Crystal record: Ba2Ag2SnSe4S (Cm)

Ba2Ag2SnSe4S was derived from Sr2Ag2ZrS5 (C2/m; itself a constructed crystal) by replacing 80% of the S by Se in an ordered pattern, then replacing Sr by Ba, then replacing Zr by Sn.

How was it computed?
Structure relaxed by PBEsol in the program VASP. Relaxed separately: the machine-learned potential PET-OMAD-S.

Computing times, on virtual CPUs of a shared Intel Xeon server
Method | k-points | One run
PBEsol (VASP) | 8×8×8 | 2.7 min on 12 CPUs
r2SCAN (VASP) | 8×8×8 | 8.2 min on 8 CPUs
PET-OMAD-S | n/a | under 1 s on 1 CPU
One run is the wall time to compute the 10-atom cell from scratch, at fixed geometry with those k-points, plus any analysis of its bands, orbitals and charges, which differs between methods.

The formation energy's elemental references include the S8 molecule. The density of states is a broadened average over interpolated bands, and can be 20% or more from the value at the Fermi level itself.

Where are the atoms?
The crystal is monoclinic (Cm). Its primitive cell in JSON:
{"lattice_angstrom": [[0.0, -4.2027, 0.0], [-6.4626, 2.1013, -0.0149], [-1.3548, 2.1013, -9.4018]], "species": ["Se", "Se", "Se", "Se", "S", "Ba", "Ba", "Sn", "Ag", "Ag"], "fractional": [[0.5004, 0.5006, 0.5002], [0.8316, 0.9416, 0.7216], [0.1697, 0.0607, 0.2787], [0.381, 0.7249, 0.0371], [0.6197, 0.2769, 0.9625], [0.8581, 0.4607, 0.2554], [0.1361, 0.5266, 0.7457], [0.0047, 0.0099, 0.9994], [0.658, 0.9011, 0.4149], [0.3407, 0.0969, 0.5845]]}

What does the calculation predict?
Method | Formation energy (eV/atom) | Volume per atom (Å³) | Bulk modulus (GPa) | Density of states at E_F (states/eV per atom)
PBEsol | −0.978 | 25.53 | n/a | 0.17
PET-OMAD-S | −0.960 | 25.50 | 48 | n/a

It has no band gap in PBEsol, and the states at the Fermi level are mainly Se p and Ag d.

What is known of its stability?
At 0 K, PET-OMAD-S finds no imaginary vibration in a supercell of 80 atoms.